Relaxed crystal structures

Cs3Ag (P63/mcm), relaxed in r2SCAN:
{"group": "P6_3/mcm", "cell": {"a": 9.431, "c": 9.072}, "sites": [["Cs", "6g", 0.314, 0, 0.25], ["Ag", "2b", 0, 0, 0]]}

Cs3Ag (P-62m), relaxed in r2SCAN:
{"group": "P-62m", "cell": {"a": 9.757, "c": 8.274}, "sites": [["Cs", "3f", 0.3477, 0, 0], ["Cs", "3g", 0.7147, 0, 0.5], ["Ag", "2e", 0, 0, 0.1708]]}

Rb3Ag (C2/m), relaxed in r2SCAN:
{"group": "C2/m", "cell": {"a": 18.894, "b": 4.974, "c": 12.524, "beta": 116.34}, "sites": [["Rb", "4i", 0.0762, 0, 0.3061], ["Rb", "4i", 0.3441, 0, 0.3522], ["Rb", "4i", 0.3532, 0, 0.9505], ["Ag", "4i", 0.2642, 0, 0.5604]]}

Cs3Ag (Cmcm), no spin, relaxed in r2SCAN:
{"group": "Cmcm", "cell": {"a": 10.126, "b": 26.555, "c": 5.102}, "sites": [["Cs", "4c", 0, 0.2398, 0.25], ["Cs", "8g", 0.2373, 0.9188, 0.25], ["Ag", "4c", 0, 0.0223, 0.25]]}

Cs3Ag (P21/m), relaxed in r2SCAN:
{"group": "P2_1/m", "cell": {"a": 8.772, "b": 5.152, "c": 14.962, "beta": 97.8}, "sites": [["Cs", "2e", 0.2036, 0.25, 0.1057], ["Cs", "2e", 0.3084, 0.25, 0.7978], ["Cs", "2e", 0.7626, 0.25, 0.5587], ["Ag", "2e", 0.5659, 0.25, 0.0114]]}

K3Ag (C2/m), relaxed in r2SCAN:
{"group": "C2/m", "cell": {"a": 17.691, "b": 4.827, "c": 11.604, "beta": 117.04}, "sites": [["K", "4i", 0.071, 0, 0.2986], ["K", "4i", 0.3477, 0, 0.3528], ["K", "4i", 0.3496, 0, 0.9433], ["Ag", "4i", 0.2665, 0, 0.5705]]}

Ba3Ag (Pnma), relaxed in r2SCAN:
{"group": "Pnma", "cell": {"a": 8.724, "b": 11.732, "c": 7.841}, "sites": [["Ba", "8d", 0.1732, 0.0688, 0.3307], ["Ba", "4c", 0.0329, 0.25, 0.8512], ["Ag", "4c", 0.8775, 0.25, 0.4429]]}

Rb3Ag (P21/m), relaxed in r2SCAN:
{"group": "P2_1/m", "cell": {"a": 7.653, "b": 4.961, "c": 14.068, "beta": 97.4}, "sites": [["Rb", "2e", 0.1721, 0.25, 0.109], ["Rb", "2e", 0.317, 0.25, 0.7906], ["Rb", "2e", 0.7639, 0.25, 0.5591], ["Ag", "2e", 0.5873, 0.25, 0.015]]}

Rb3Ag (P-3), relaxed in r2SCAN:
{"group": "P-3", "cell": {"a": 4.957, "c": 80.99}, "sites": [["Ag", "6g", 0.3305, -0.0031, 0.0151], ["Rb", "2d", "2/3", "1/3", 0.053], ["Rb", "2c", 0, 0, 0.1074], ["Rb", "2d", "1/3", "2/3", 0.16], ["Rb", "2d", "2/3", "1/3", 0.2122], ["Rb", "2c", 0, 0, 0.2647], ["Rb", "2d", "1/3", "2/3", 0.3169], ["Rb", "2d", "2/3", "1/3", 0.3693], ["Rb", "2c", 0, 0, 0.4216], ["Rb", "2d", "1/3", "2/3", 0.4738]]}

Rb3Ag (P-3), relaxed in r2SCAN:
{"group": "P-3", "cell": {"a": 5.019, "c": 120.522}, "sites": [["Ag", "1a", 0, 0, 0], ["Ag", "2d", "1/3", "2/3", -0.0002], ["Ag", "6g", 0.3288, -0.0051, 0.0197], ["Rb", "2d", "2/3", "1/3", 0.045], ["Rb", "2c", 0, 0, 0.0817], ["Rb", "2d", "1/3", "2/3", 0.1167], ["Rb", "2d", "2/3", "1/3", 0.1514], ["Rb", "2c", 0, 0, 0.1863], ["Rb", "2d", "1/3", "2/3", 0.2212], ["Rb", "2d", "2/3", "1/3", 0.256], ["Rb", "2c", 0, 0, 0.2909], ["Rb", "2d", "1/3", "2/3", 0.3258], ["Rb", "2d", "2/3", "1/3", 0.3606], ["Rb", "2c", 0, 0, 0.3954], ["Rb", "2d", "1/3", "2/3", 0.4303], ["Rb", "2d", "2/3", "1/3", 0.4651], ["Rb", "1b", 0, 0, 0.5]]}
